Relaxed structures from a DFT study of a vacancy of Si in free-standing monolayer WSi2N4

They can include metastable forms and reference structures, such as a clean host or a free molecule. Learned potentials proposed many of the starting structures, and made any amorphous part.

A slab (N144Si71W36, net moment 2 μB), relaxed in r2SCAN+rVV10:
251
Lattice="17.354 0 0 -8.677 15.029 0 0 0 23" pbc="T T F"
N 1.449 0.832 7.939
N 4.337 0.834 7.947
N 7.23 0.834 7.94
N 10.124 0.834 7.941
N 13.017 0.834 7.948
N 15.905 0.832 7.94
N 0 3.342 7.941
N 5.782 3.339 7.941
N 8.677 3.339 7.935
N 11.572 3.339 7.942
N 4.337 5.843 7.942
N 7.23 5.845 7.934
N 10.124 5.845 7.934
N 13.018 5.843 7.943
N -2.892 8.348 7.944
N 0 8.347 7.946
N 2.892 8.348 7.944
N 5.784 8.351 7.938
N 8.677 8.352 7.935
N 11.57 8.35 7.938
N -4.339 10.855 7.944
N -1.446 10.853 7.944
N 1.446 10.853 7.944
N 4.339 10.855 7.944
N 7.232 10.858 7.945
N 10.122 10.858 7.945
N -2.893 13.359 7.945
N 0 13.358 7.943
N 2.893 13.359 7.945
N 2.889 3.337 7.951
N 14.465 3.337 7.952
N -1.445 5.842 7.951
N 1.445 5.842 7.95
N -5.785 13.36 7.95
N 5.785 13.36 7.95
N 8.677 13.363 7.953
Si 0 1.668 8.425
Si 2.89 1.667 8.445
Si 5.783 1.668 8.436
Si 8.677 1.669 8.429
Si 11.571 1.668 8.436
Si 14.464 1.667 8.446
Si -1.443 4.172 8.449
Si 1.443 4.172 8.448
Si 4.335 4.172 8.437
Si 7.23 4.174 8.427
Si 10.124 4.174 8.427
Si 13.019 4.172 8.438
Si -2.891 6.677 8.438
Si 0 6.677 8.442
Si 2.891 6.678 8.438
Si 5.784 6.68 8.429
Si 8.677 6.681 8.425
Si 11.57 6.679 8.429
Si -4.338 9.185 8.433
Si -1.446 9.183 8.437
Si 1.446 9.183 8.437
Si 4.338 9.185 8.433
Si 7.231 9.187 8.43
Si 10.123 9.187 8.43
Si -5.785 11.691 8.439
Si -2.893 11.689 8.437
Si 0 11.688 8.436
Si 2.893 11.689 8.437
Si 5.785 11.692 8.44
Si 8.677 11.695 8.442
Si -7.231 14.197 8.449
Si -4.339 14.194 8.443
Si -1.447 14.193 8.436
Si 1.447 14.193 8.436
Si 4.339 14.194 8.444
Si 7.23 14.197 8.45
N 0 1.668 10.148
N 2.895 1.663 10.18
N 5.785 1.667 10.169
N 8.677 1.669 10.163
N 11.569 1.667 10.17
N 14.46 1.663 10.181
N -1.441 4.176 10.185
N 1.441 4.177 10.185
N 4.332 4.172 10.172
N 7.23 4.176 10.161
N 10.124 4.176 10.161
N 13.022 4.172 10.172
N -2.89 6.678 10.173
N 0 6.681 10.177
N 2.89 6.678 10.173
N 5.783 6.68 10.163
N 8.677 6.682 10.159
N 11.571 6.68 10.163
N -4.337 9.184 10.167
N -1.445 9.183 10.172
N 1.445 9.184 10.172
N 4.337 9.184 10.167
N 7.231 9.187 10.164
N 10.123 9.187 10.164
N -5.782 11.691 10.173
N -2.891 11.688 10.172
N 0 11.688 10.172
N 2.891 11.688 10.172
N 5.782 11.691 10.173
N 8.677 11.7 10.177
N -7.226 14.195 10.184
N -4.335 14.192 10.177
N -1.445 14.191 10.17
N 1.445 14.191 10.171
N 4.336 14.192 10.177
N 7.226 14.196 10.185
W 0 0.013 11.442
W 5.786 -0.001 11.419
W 8.676 0 11.415
W -1.438 2.492 11.437
W 1.439 2.492 11.435
W 4.339 2.5 11.421
W 7.232 2.506 11.407
W 10.122 2.507 11.408
W 13.015 2.501 11.422
W -2.889 5.01 11.424
W 0 5.012 11.432
W 2.889 5.009 11.424
W 5.783 5.01 11.409
W 8.677 5.012 11.405
W 11.571 5.01 11.41
W -4.339 7.514 11.412
W -1.445 7.514 11.421
W 1.446 7.515 11.421
W 4.338 7.514 11.412
W 7.232 7.516 11.407
W 10.123 7.516 11.407
W -5.784 10.019 11.412
W -2.893 10.019 11.417
W 0 10.018 11.419
W 2.893 10.018 11.417
W 5.784 10.02 11.412
W 8.677 10.023 11.413
W -7.225 12.529 11.426
W -4.337 12.523 11.421
W -1.445 12.523 11.419
W 1.445 12.524 11.419
W 4.336 12.523 11.422
W 7.225 12.529 11.427
W -5.781 15.026 11.432
W 2.891 15.027 11.42
W 5.781 15.027 11.433
N 0.002 1.671 12.56
N 7.233 4.179 12.65
N 10.12 4.178 12.65
N 2.902 1.667 12.668
N 5.796 1.674 12.654
N 8.677 1.675 12.652
N 11.557 1.674 12.654
N 14.452 1.666 12.669
N -1.438 4.176 12.673
N 1.438 4.177 12.672
N 4.342 4.176 12.657
N 13.011 4.176 12.658
N -2.898 6.683 12.661
N 0 6.684 12.669
N 2.898 6.683 12.661
N 5.788 6.68 12.653
N 8.677 6.681 12.65
N 11.566 6.68 12.653
N -4.34 9.182 12.657
N -1.447 9.184 12.664
N 1.446 9.184 12.664
N 4.34 9.182 12.657
N 7.232 9.183 12.654
N 10.122 9.183 12.654
N -5.781 11.68 12.659
N -2.89 11.686 12.664
N 0 11.688 12.664
N 2.89 11.686 12.664
N 5.781 11.68 12.658
N 8.677 11.691 12.66
N -7.222 14.192 12.671
N -4.332 14.192 12.668
N -1.443 14.194 12.662
N 1.443 14.194 12.662
N 4.332 14.192 12.669
N 7.221 14.192 12.672
Si 5.789 1.67 14.4
Si 8.677 1.671 14.394
Si 11.564 1.67 14.4
Si -1.439 4.145 14.439
Si 1.439 4.145 14.438
Si 4.334 4.166 14.404
Si 7.231 4.177 14.391
Si 10.123 4.177 14.391
Si 13.02 4.165 14.404
Si -2.897 6.677 14.405
Si 0 6.659 14.417
Si 2.897 6.677 14.405
Si 5.786 6.68 14.394
Si 8.677 6.683 14.391
Si 11.568 6.68 14.394
Si -4.34 9.185 14.399
Si -1.446 9.18 14.407
Si 1.446 9.18 14.406
Si 4.34 9.185 14.398
Si 7.233 9.192 14.395
Si 10.121 9.192 14.396
Si -5.787 11.695 14.406
Si -2.897 11.693 14.407
Si 0 11.689 14.406
Si 2.896 11.692 14.407
Si 5.786 11.695 14.406
Si 8.676 11.72 14.409
Si -4.359 14.207 14.425
Si -1.451 14.195 14.406
Si 1.45 14.195 14.406
Si 4.358 14.207 14.426
Si 2.845 1.637 14.465
Si 14.509 1.635 14.468
Si -7.239 14.274 14.469
Si 7.236 14.275 14.472
N 4.382 0.844 14.882
N 7.242 0.837 14.879
N 10.111 0.837 14.88
N 12.97 0.844 14.883
N 2.912 3.345 14.884
N 5.796 3.346 14.876
N 8.677 3.344 14.874
N 11.557 3.345 14.876
N 14.442 3.345 14.885
N 4.349 5.847 14.879
N 7.235 5.848 14.876
N 10.119 5.848 14.876
N 13.005 5.847 14.879
N -1.465 5.857 14.885
N 1.465 5.858 14.885
N 0 8.346 14.888
N 5.788 8.349 14.878
N 8.677 8.349 14.877
N 11.565 8.35 14.878
N -2.897 8.352 14.885
N 2.897 8.351 14.884
N -4.337 10.846 14.883
N 4.336 10.846 14.883
N -1.447 10.852 14.888
N 1.446 10.852 14.888
N 7.233 10.851 14.878
N 10.12 10.851 14.878
N -5.776 13.331 14.885
N 5.774 13.33 14.885
N -2.891 13.358 14.887
N -0.001 13.358 14.887
N 2.89 13.358 14.887
N 8.676 13.36 14.886
N 1.578 0.779 15.021
N 15.773 0.777 15.025
N 0 3.529 15.066

A slab (N144Si71W36, net moment 4 μB), relaxed in r2SCAN+rVV10:
251
Lattice="17.354 0 0 -8.677 15.029 0 0 0 23" pbc="T T F"
N 1.449 0.834 7.954
N 4.337 0.835 7.963
N 7.23 0.835 7.958
N 10.124 0.835 7.958
N 13.017 0.835 7.963
N 15.905 0.834 7.954
N 0 3.343 7.954
N 2.889 3.338 7.964
N 5.782 3.339 7.956
N 8.677 3.339 7.952
N 11.571 3.339 7.956
N 14.464 3.338 7.964
N -1.445 5.844 7.962
N 1.445 5.844 7.962
N 4.336 5.844 7.956
N 7.23 5.844 7.95
N 10.124 5.844 7.95
N 13.017 5.844 7.956
N -2.891 8.349 7.958
N 0 8.349 7.961
N 2.891 8.349 7.958
N 5.784 8.35 7.953
N 8.677 8.35 7.95
N 11.57 8.35 7.952
N -4.339 10.856 7.958
N -1.446 10.855 7.961
N 1.446 10.855 7.961
N 4.338 10.856 7.958
N 7.231 10.857 7.957
N 10.123 10.857 7.956
N -5.785 13.361 7.963
N -2.893 13.36 7.961
N 0 13.359 7.961
N 2.893 13.36 7.961
N 5.785 13.361 7.963
N 8.677 13.363 7.964
Si 0 1.67 8.442
Si 8.677 1.67 8.447
Si 7.23 4.174 8.444
Si 10.124 4.174 8.444
Si 5.783 6.679 8.444
Si 8.677 6.68 8.441
Si 11.571 6.679 8.444
Si -4.338 9.185 8.447
Si 4.338 9.185 8.447
Si 7.23 9.186 8.444
Si 10.123 9.186 8.444
Si 2.89 1.668 8.46
Si 5.782 1.669 8.452
Si 11.572 1.669 8.452
Si 14.464 1.668 8.46
Si -1.444 4.174 8.46
Si 1.443 4.174 8.46
Si 4.335 4.173 8.451
Si 13.019 4.173 8.451
Si -2.891 6.678 8.452
Si 0 6.678 8.457
Si 2.89 6.678 8.452
Si -1.446 9.184 8.452
Si 1.446 9.184 8.453
Si -5.785 11.692 8.452
Si -2.893 11.69 8.452
Si 0 11.69 8.452
Si 2.893 11.69 8.453
Si 5.785 11.692 8.452
Si 8.677 11.693 8.451
Si -7.231 14.197 8.46
Si -4.34 14.195 8.457
Si -1.447 14.194 8.453
Si 1.447 14.194 8.452
Si 4.34 14.195 8.457
Si 7.231 14.197 8.46
N 0 1.67 10.167
N 2.891 1.665 10.194
N 5.782 1.67 10.186
N 8.677 1.669 10.182
N 11.572 1.67 10.186
N 14.463 1.666 10.194
N -1.442 4.176 10.194
N 1.442 4.176 10.194
N 4.335 4.173 10.185
N 7.23 4.175 10.178
N 10.124 4.175 10.178
N 13.019 4.173 10.185
N -2.891 6.677 10.186
N 0 6.681 10.191
N 2.891 6.677 10.186
N 5.784 6.679 10.178
N 8.677 6.68 10.176
N 11.57 6.679 10.178
N -4.338 9.185 10.181
N -1.446 9.184 10.187
N 1.445 9.184 10.188
N 4.338 9.185 10.182
N 7.231 9.185 10.178
N 10.123 9.185 10.178
N -5.787 11.692 10.186
N -2.892 11.691 10.188
N 0 11.689 10.188
N 2.892 11.69 10.188
N 5.786 11.692 10.186
N 8.677 11.694 10.185
N -7.227 14.198 10.194
N -4.337 14.193 10.191
N -1.447 14.194 10.188
N 1.447 14.194 10.188
N 4.337 14.193 10.191
N 7.227 14.198 10.194
W 2.89 0.001 11.448
W 5.783 0.001 11.437
W 8.677 0.002 11.433
W 11.571 0 11.437
W 14.464 0.002 11.448
W 4.336 2.505 11.439
W 7.23 2.506 11.428
W 10.124 2.506 11.428
W 13.018 2.505 11.438
W -2.891 5.008 11.438
W 0 5.007 11.447
W 2.891 5.007 11.439
W 5.784 5.01 11.427
W 8.677 5.011 11.424
W 11.57 5.01 11.427
W -4.339 7.514 11.428
W -1.445 7.513 11.437
W 1.445 7.513 11.437
W 4.338 7.514 11.428
W 7.232 7.514 11.424
W 10.122 7.514 11.424
W -5.786 10.02 11.428
W -2.894 10.019 11.433
W 0 10.019 11.436
W 2.894 10.018 11.433
W 5.785 10.02 11.428
W 8.677 10.02 11.427
W -7.233 12.527 11.439
W -4.34 12.526 11.437
W -1.447 12.525 11.436
W 1.447 12.525 11.436
W 4.339 12.526 11.438
W 7.233 12.526 11.439
W 0 0.01 11.45
W -1.437 2.5 11.45
W 1.437 2.5 11.45
N 0 1.67 12.598
N 2.891 1.664 12.692
N 5.79 1.675 12.678
N 8.677 1.674 12.674
N 11.564 1.675 12.678
N 14.462 1.665 12.692
N -1.441 4.177 12.692
N 1.441 4.177 12.692
N 4.342 4.177 12.678
N 7.233 4.177 12.671
N 10.121 4.178 12.671
N 13.012 4.177 12.678
N -2.899 6.682 12.678
N 0 6.683 12.688
N 2.899 6.682 12.678
N 5.788 6.68 12.671
N 8.677 6.679 12.669
N 11.566 6.68 12.671
N -4.342 9.183 12.674
N -1.448 9.185 12.681
N 1.447 9.185 12.681
N 4.342 9.183 12.675
N 7.232 9.181 12.671
N 10.122 9.182 12.671
N -5.786 11.682 12.678
N -2.893 11.688 12.681
N 0 11.689 12.682
N 2.892 11.688 12.681
N 5.786 11.682 12.678
N 8.677 11.685 12.678
N -7.226 14.198 12.692
N -4.336 14.193 12.688
N -1.446 14.195 12.681
N 1.445 14.195 12.681
N 4.336 14.193 12.688
N 7.226 14.198 12.692
Si 5.785 1.672 14.422
Si 8.677 1.671 14.415
Si 11.569 1.672 14.422
Si 4.327 4.169 14.423
Si 7.229 4.175 14.412
Si 10.125 4.175 14.412
Si 13.027 4.169 14.423
Si -2.894 6.68 14.422
Si 0 6.659 14.439
Si 2.894 6.679 14.422
Si 5.784 6.678 14.412
Si 8.677 6.68 14.409
Si 11.57 6.678 14.412
Si -4.339 9.184 14.415
Si -1.446 9.181 14.424
Si 1.445 9.181 14.424
Si 4.339 9.184 14.415
Si 7.232 9.185 14.412
Si 10.122 9.185 14.412
Si -5.786 11.688 14.422
Si -2.896 11.692 14.424
Si 0 11.689 14.424
Si 2.895 11.692 14.424
Si 5.786 11.688 14.422
Si 8.677 11.702 14.423
Si -4.357 14.205 14.439
Si -1.45 14.196 14.424
Si 1.45 14.196 14.424
Si 4.356 14.205 14.439
Si 2.852 1.654 14.466
Si 14.502 1.654 14.466
Si -1.411 4.149 14.466
Si 1.411 4.148 14.466
Si -7.237 14.237 14.466
Si 7.237 14.237 14.466
N 4.368 0.843 14.905
N 7.238 0.837 14.901
N 10.116 0.838 14.902
N 12.986 0.843 14.905
N 2.903 3.347 14.903
N 5.791 3.346 14.898
N 8.677 3.343 14.896
N 11.563 3.346 14.898
N 14.451 3.347 14.903
N 4.347 5.848 14.898
N 7.234 5.846 14.895
N 10.12 5.846 14.895
N 13.007 5.848 14.898
N -1.468 5.867 14.905
N 1.467 5.867 14.905
N 0 8.35 14.906
N 5.787 8.348 14.896
N 8.677 8.346 14.895
N 11.567 8.348 14.896
N -2.898 8.355 14.902
N 2.898 8.355 14.902
N -4.337 10.847 14.902
N 4.337 10.847 14.902
N 7.232 10.845 14.898
N 10.121 10.845 14.898
N -1.447 10.854 14.906
N 1.446 10.854 14.906
N -5.777 13.33 14.905
N 5.776 13.33 14.905
N 8.677 13.346 14.903
N -2.892 13.359 14.906
N 0 13.36 14.906
N 2.892 13.359 14.906
N 1.584 0.755 15.05
N 15.769 0.755 15.049
N 0 3.499 15.048

A slab (N144Si71W36), relaxed in r2SCAN+rVV10:
251
Lattice="17.354 0 0 -8.677 15.029 0 0 0 23" pbc="T T F"
N 7.229 0.842 7.943
N 10.125 0.842 7.943
N 0 3.344 7.943
N 2.898 3.343 7.931
N 5.789 3.343 7.928
N 8.677 3.345 7.929
N 11.564 3.343 7.928
N 14.456 3.343 7.931
N -1.45 5.862 7.904
N 1.449 5.862 7.904
N 4.344 5.856 7.921
N 7.233 5.854 7.93
N 10.121 5.854 7.93
N 13.01 5.856 7.921
N -2.898 8.374 7.923
N 0 8.377 7.915
N 2.898 8.374 7.923
N 5.79 8.367 7.94
N 8.677 8.366 7.944
N 11.564 8.367 7.94
N -1.452 10.879 7.942
N 1.451 10.879 7.942
N 0 13.376 7.949
N 4.332 0.845 7.959
N 13.022 0.845 7.959
N 1.437 0.852 8.002
N 15.917 0.852 8.002
N -4.351 10.88 7.956
N 4.35 10.88 7.956
N 7.237 10.877 7.97
N 10.117 10.877 7.97
N -5.802 13.385 7.996
N -2.904 13.378 7.962
N 2.903 13.378 7.962
N 5.802 13.385 7.996
N 8.677 13.383 8.003
Si 5.782 1.677 8.437
Si 8.677 1.676 8.429
Si 11.571 1.677 8.437
Si -1.451 4.188 8.404
Si 1.45 4.188 8.404
Si 4.343 4.182 8.415
Si 7.232 4.181 8.42
Si 10.121 4.181 8.42
Si 13.01 4.182 8.415
Si -2.897 6.698 8.402
Si 0 6.7 8.391
Si 2.897 6.698 8.402
Si 5.788 6.692 8.422
Si 8.677 6.692 8.426
Si 11.566 6.692 8.422
Si -4.345 9.205 8.431
Si -1.449 9.206 8.419
Si 1.449 9.206 8.419
Si 4.344 9.205 8.431
Si 7.234 9.202 8.443
Si 10.12 9.202 8.443
Si -2.9 11.709 8.446
Si 0 11.707 8.437
Si 2.9 11.708 8.446
Si -1.45 14.206 8.444
Si 1.45 14.206 8.444
Si 0 1.692 8.507
Si 2.891 1.682 8.467
Si 14.462 1.682 8.467
Si -5.794 11.712 8.469
Si 5.794 11.712 8.469
Si 8.677 11.713 8.479
Si -7.241 14.22 8.51
Si -4.348 14.212 8.471
Si 4.347 14.212 8.471
Si 7.241 14.22 8.51
N -1.461 4.199 10.128
N 1.46 4.199 10.128
N 4.356 4.175 10.147
N 12.998 4.175 10.147
N -2.903 6.709 10.134
N 0 6.713 10.125
N 2.902 6.709 10.134
N 2.893 1.671 10.199
N 5.784 1.669 10.171
N 8.677 1.67 10.163
N 11.57 1.669 10.171
N 14.461 1.671 10.199
N 7.235 4.179 10.154
N 10.119 4.179 10.154
N 5.791 6.692 10.156
N 8.677 6.691 10.16
N 11.563 6.692 10.156
N -4.344 9.202 10.166
N -1.449 9.204 10.154
N 1.449 9.204 10.154
N 4.344 9.202 10.166
N 7.235 9.202 10.177
N 10.119 9.201 10.177
N -5.797 11.712 10.202
N -2.899 11.703 10.181
N 0 11.701 10.171
N 2.899 11.703 10.181
N 5.797 11.712 10.202
N 8.677 11.72 10.214
N -7.261 14.237 10.25
N -4.353 14.206 10.204
N -1.45 14.198 10.179
N 1.45 14.198 10.179
N 4.352 14.206 10.204
N 7.26 14.237 10.25
N 0 1.706 10.253
W 0 5.049 11.349
W 5.784 0.004 11.431
W 8.677 0.005 11.419
W 11.57 0.004 11.431
W 4.341 2.513 11.421
W 7.231 2.508 11.406
W 10.123 2.508 11.406
W 13.013 2.513 11.421
W -1.46 2.565 11.443
W 1.46 2.565 11.443
W 2.914 5.037 11.364
W 5.793 5.016 11.398
W 8.677 5.018 11.401
W 11.561 5.016 11.398
W 14.44 5.037 11.364
W -4.342 7.528 11.4
W -1.45 7.529 11.386
W 1.449 7.529 11.386
W 4.342 7.528 11.4
W 7.231 7.522 11.41
W 10.122 7.522 11.41
W -5.789 10.029 11.426
W -2.893 10.027 11.414
W 0 10.028 11.407
W 2.893 10.027 11.414
W 5.788 10.029 11.426
W 8.677 10.034 11.435
W -4.343 12.536 11.442
W -1.449 12.528 11.424
W 1.448 12.528 11.424
W 4.342 12.536 11.442
W 2.876 0.017 11.472
W 14.477 0.017 11.472
W -7.236 12.549 11.473
W 7.236 12.549 11.473
W 0 0.058 11.553
N 4.345 4.191 12.637
N 7.234 4.181 12.645
N 10.119 4.181 12.645
N 13.009 4.191 12.637
N -1.497 4.254 12.563
N 1.497 4.254 12.563
N -2.892 6.683 12.633
N 0 6.683 12.618
N 2.892 6.683 12.633
N 5.784 6.682 12.646
N 11.569 6.682 12.646
N -1.444 9.181 12.648
N 1.444 9.181 12.648
N 2.903 1.696 12.686
N 5.798 1.682 12.655
N 8.677 1.678 12.652
N 11.556 1.682 12.655
N 14.45 1.696 12.686
N 8.677 6.682 12.651
N -4.335 9.18 12.657
N 4.334 9.18 12.657
N 7.229 9.182 12.666
N 10.124 9.182 12.666
N -5.781 11.681 12.682
N -2.889 11.686 12.67
N 0 11.686 12.663
N 2.888 11.686 12.67
N 5.781 11.681 12.682
N 8.677 11.689 12.699
N -7.225 14.21 12.739
N -4.334 14.199 12.691
N -1.443 14.196 12.668
N 1.443 14.196 12.668
N 4.334 14.199 12.691
N 7.225 14.21 12.739
N 0 2.109 12.878
N 0 3.039 14.279
Si -1.441 4.042 14.269
Si 1.44 4.042 14.269
Si 5.796 1.659 14.4
Si 8.677 1.664 14.393
Si 11.558 1.659 14.4
Si 4.328 4.148 14.383
Si 13.025 4.148 14.384
Si 7.229 4.17 14.386
Si 10.124 4.17 14.386
Si -2.87 6.619 14.379
Si 0 6.605 14.361
Si 2.869 6.619 14.379
Si 5.776 6.665 14.387
Si 8.677 6.673 14.391
Si 11.578 6.665 14.387
Si -1.439 9.147 14.389
Si 1.438 9.147 14.389
Si -4.324 9.152 14.399
Si 4.323 9.152 14.399
Si 7.228 9.175 14.408
Si 10.125 9.175 14.408
Si -5.776 11.668 14.431
Si -2.889 11.67 14.414
Si 0 11.668 14.404
Si 2.889 11.67 14.414
Si 5.775 11.668 14.431
Si -1.448 14.181 14.412
Si 1.447 14.182 14.412
Si 2.856 1.593 14.489
Si 14.498 1.593 14.49
Si 8.677 11.702 14.45
Si -4.353 14.187 14.45
Si 4.353 14.187 14.45
Si -7.226 14.25 14.545
Si 7.226 14.25 14.545
N -1.425 5.738 14.833
N 1.425 5.738 14.833
N 4.404 0.827 14.897
N 7.247 0.827 14.881
N 10.106 0.827 14.881
N 12.95 0.827 14.897
N 2.895 3.321 14.851
N 5.791 3.338 14.868
N 8.677 3.338 14.871
N 11.562 3.338 14.868
N 14.458 3.321 14.851
N 4.334 5.824 14.865
N 7.229 5.839 14.871
N 10.124 5.839 14.871
N 13.019 5.824 14.865
N -2.876 8.297 14.87
N 0 8.288 14.86
N 2.875 8.297 14.87
N 5.778 8.329 14.88
N 8.677 8.335 14.886
N 11.576 8.329 14.88
N -4.321 10.811 14.893
N -1.44 10.818 14.883
N 1.44 10.818 14.883
N 4.32 10.811 14.893
N 7.227 10.829 14.903
N 10.126 10.829 14.903
N -5.756 13.295 14.921
N -2.88 13.336 14.898
N 0 13.338 14.89
N 2.88 13.336 14.898
N 5.755 13.295 14.921
N 8.677 13.335 14.943
N 1.625 0.736 15.095
N 15.729 0.736 15.096

A slab (N144Si71W36, net moment 2 μB), relaxed in HSE06:
251
Lattice="17.3367 0 0 -8.6683 15.014 0 0 0 23" pbc="T T F"
N 1.448 0.83 7.93
N 4.333 0.832 7.939
N 7.222 0.832 7.931
N 10.114 0.832 7.931
N 13.004 0.832 7.939
N 15.888 0.83 7.93
N 0 3.339 7.933
N 2.885 3.333 7.944
N 5.776 3.335 7.932
N 8.668 3.335 7.926
N 11.561 3.335 7.932
N 14.452 3.333 7.944
N -1.444 5.835 7.943
N 1.444 5.835 7.943
N 4.332 5.836 7.934
N 7.223 5.839 7.925
N 10.114 5.839 7.925
N 13.005 5.836 7.934
N -2.889 8.338 7.935
N 0 8.338 7.937
N 2.889 8.338 7.935
N 5.779 8.342 7.929
N 8.668 8.343 7.926
N 11.558 8.341 7.929
N -4.335 10.843 7.935
N -1.445 10.841 7.935
N 1.445 10.841 7.935
N 4.335 10.843 7.935
N 7.225 10.847 7.937
N 10.112 10.847 7.937
N -5.78 13.346 7.942
N -2.89 13.344 7.936
N 0 13.344 7.934
N 2.89 13.344 7.936
N 5.779 13.346 7.942
N 8.668 13.35 7.945
Si 0 1.665 8.413
Si 2.887 1.664 8.437
Si 5.777 1.666 8.427
Si 8.668 1.667 8.42
Si 11.559 1.666 8.427
Si 14.449 1.664 8.437
Si -1.442 4.167 8.441
Si 1.442 4.167 8.44
Si 4.33 4.167 8.429
Si 7.222 4.17 8.418
Si 10.114 4.17 8.418
Si 13.006 4.167 8.43
Si -2.888 6.67 8.43
Si 0 6.67 8.434
Si 2.888 6.67 8.43
Si 5.778 6.672 8.42
Si 8.668 6.674 8.416
Si 11.559 6.672 8.42
Si -4.334 9.175 8.425
Si -1.445 9.173 8.428
Si 1.445 9.173 8.428
Si 4.334 9.175 8.425
Si 7.224 9.177 8.422
Si 10.113 9.177 8.422
Si -5.779 11.679 8.432
Si -2.89 11.677 8.429
Si 0 11.676 8.428
Si 2.89 11.677 8.429
Si 5.779 11.679 8.432
Si 8.668 11.682 8.435
Si -7.223 14.181 8.441
Si -4.335 14.179 8.435
Si -1.445 14.178 8.427
Si 1.445 14.178 8.427
Si 4.335 14.179 8.435
Si 7.223 14.181 8.441
N 0 1.665 10.136
N 2.891 1.66 10.172
N 5.779 1.665 10.16
N 8.668 1.666 10.153
N 11.557 1.665 10.16
N 14.445 1.66 10.172
N -1.44 4.173 10.178
N 1.439 4.173 10.178
N 4.326 4.167 10.163
N 7.222 4.172 10.151
N 10.115 4.172 10.151
N 13.011 4.167 10.163
N -2.887 6.671 10.164
N 0 6.674 10.168
N 2.887 6.671 10.164
N 5.777 6.673 10.154
N 8.668 6.675 10.15
N 11.559 6.673 10.154
N -4.333 9.174 10.158
N -1.444 9.174 10.163
N 1.444 9.174 10.163
N 4.333 9.174 10.158
N 7.224 9.178 10.156
N 10.112 9.178 10.156
N -5.776 11.678 10.165
N -2.887 11.675 10.163
N 0 11.675 10.162
N 2.887 11.675 10.163
N 5.776 11.678 10.165
N 8.668 11.688 10.169
N -7.216 14.18 10.176
N -4.33 14.176 10.168
N -1.444 14.176 10.161
N 1.444 14.177 10.161
N 4.33 14.176 10.168
N 7.216 14.18 10.176
W 0 0.011 11.423
W 8.668 -0.001 11.396
W -1.436 2.488 11.419
W 1.436 2.488 11.418
W 4.335 2.496 11.403
W 7.225 2.504 11.389
W 10.112 2.504 11.389
W 13.002 2.496 11.403
W -2.885 5.005 11.408
W 0 5.01 11.414
W 2.885 5.005 11.407
W 5.777 5.004 11.391
W 8.668 5.007 11.387
W 11.56 5.004 11.392
W -4.335 7.506 11.395
W -1.445 7.508 11.404
W 1.445 7.508 11.404
W 4.334 7.506 11.395
W 7.224 7.508 11.39
W 10.112 7.508 11.39
W -5.778 10.008 11.395
W -2.89 10.007 11.4
W 0 10.007 11.401
W 2.89 10.007 11.4
W 5.778 10.008 11.395
W 8.668 10.013 11.396
W -7.217 12.516 11.41
W -4.331 12.509 11.404
W -1.444 12.51 11.401
W 1.444 12.51 11.401
W 4.331 12.509 11.404
W 7.217 12.516 11.41
W -5.772 15.009 11.416
W -2.887 15.012 11.401
W 2.887 15.012 11.401
W 5.772 15.009 11.416
N 0 1.662 12.523
N 2.902 1.663 12.641
N 5.792 1.672 12.626
N 8.668 1.673 12.625
N 11.545 1.672 12.626
N 14.434 1.663 12.641
N -1.434 4.172 12.648
N 1.434 4.172 12.649
N 4.338 4.171 12.631
N 7.226 4.174 12.623
N 10.11 4.174 12.623
N 12.999 4.171 12.631
N -2.894 6.677 12.636
N 0 6.678 12.643
N 2.894 6.677 12.636
N 5.782 6.673 12.627
N 8.668 6.674 12.624
N 11.555 6.673 12.627
N -4.336 9.172 12.631
N -1.445 9.175 12.638
N 1.445 9.175 12.638
N 4.336 9.172 12.631
N 7.225 9.173 12.628
N 10.112 9.173 12.628
N -5.774 11.667 12.632
N -2.887 11.674 12.638
N 0 11.676 12.638
N 2.886 11.674 12.638
N 5.774 11.667 12.632
N 8.668 11.679 12.635
N -7.212 14.177 12.645
N -4.326 14.176 12.642
N -1.441 14.179 12.635
N 1.441 14.179 12.635
N 4.326 14.176 12.642
N 7.212 14.177 12.645
Si 2.842 1.626 14.442
Si 14.494 1.627 14.442
Si 5.785 1.667 14.372
Si 8.668 1.669 14.366
Si 11.551 1.667 14.372
Si -1.458 4.153 14.406
Si 1.458 4.154 14.406
Si 4.333 4.161 14.376
Si 7.225 4.173 14.364
Si 10.112 4.173 14.364
Si 13.003 4.161 14.376
Si -2.897 6.674 14.379
Si 0 6.659 14.388
Si 2.897 6.674 14.378
Si 5.781 6.674 14.367
Si 8.668 6.677 14.364
Si 11.555 6.674 14.368
Si -4.336 9.177 14.372
Si -1.445 9.173 14.38
Si 1.445 9.173 14.38
Si 4.336 9.177 14.372
Si 7.226 9.183 14.369
Si 10.11 9.183 14.369
Si -5.781 11.684 14.38
Si -2.894 11.681 14.381
Si 0 11.678 14.379
Si 2.894 11.681 14.381
Si 5.781 11.684 14.38
Si 8.668 11.711 14.384
Si -4.355 14.192 14.4
Si -1.449 14.18 14.378
Si 1.449 14.18 14.379
Si 4.355 14.192 14.4
Si -7.23 14.266 14.452
Si 7.23 14.265 14.452
N 5.792 3.342 14.849
N 8.668 3.34 14.847
N 11.544 3.342 14.849
N 7.228 5.841 14.849
N 10.109 5.841 14.849
N 4.381 0.842 14.856
N 7.236 0.836 14.852
N 10.101 0.836 14.852
N 12.955 0.842 14.856
N 2.911 3.341 14.859
N 14.425 3.341 14.859
N 4.344 5.84 14.853
N 12.992 5.84 14.853
N -1.462 5.854 14.86
N 1.463 5.854 14.86
N -2.894 8.344 14.859
N 0 8.339 14.863
N 2.894 8.344 14.859
N 5.783 8.341 14.852
N 8.668 8.34 14.851
N 11.554 8.341 14.852
N -4.332 10.835 14.857
N -1.445 10.842 14.862
N 1.445 10.842 14.862
N 4.332 10.835 14.857
N 7.227 10.84 14.852
N 10.11 10.84 14.852
N -5.769 13.317 14.859
N -2.887 13.345 14.861
N 0 13.345 14.86
N 2.887 13.345 14.861
N 5.769 13.316 14.859
N 8.669 13.348 14.861
N 1.576 0.781 14.994
N 15.759 0.78 14.994
N 0 3.567 15.075
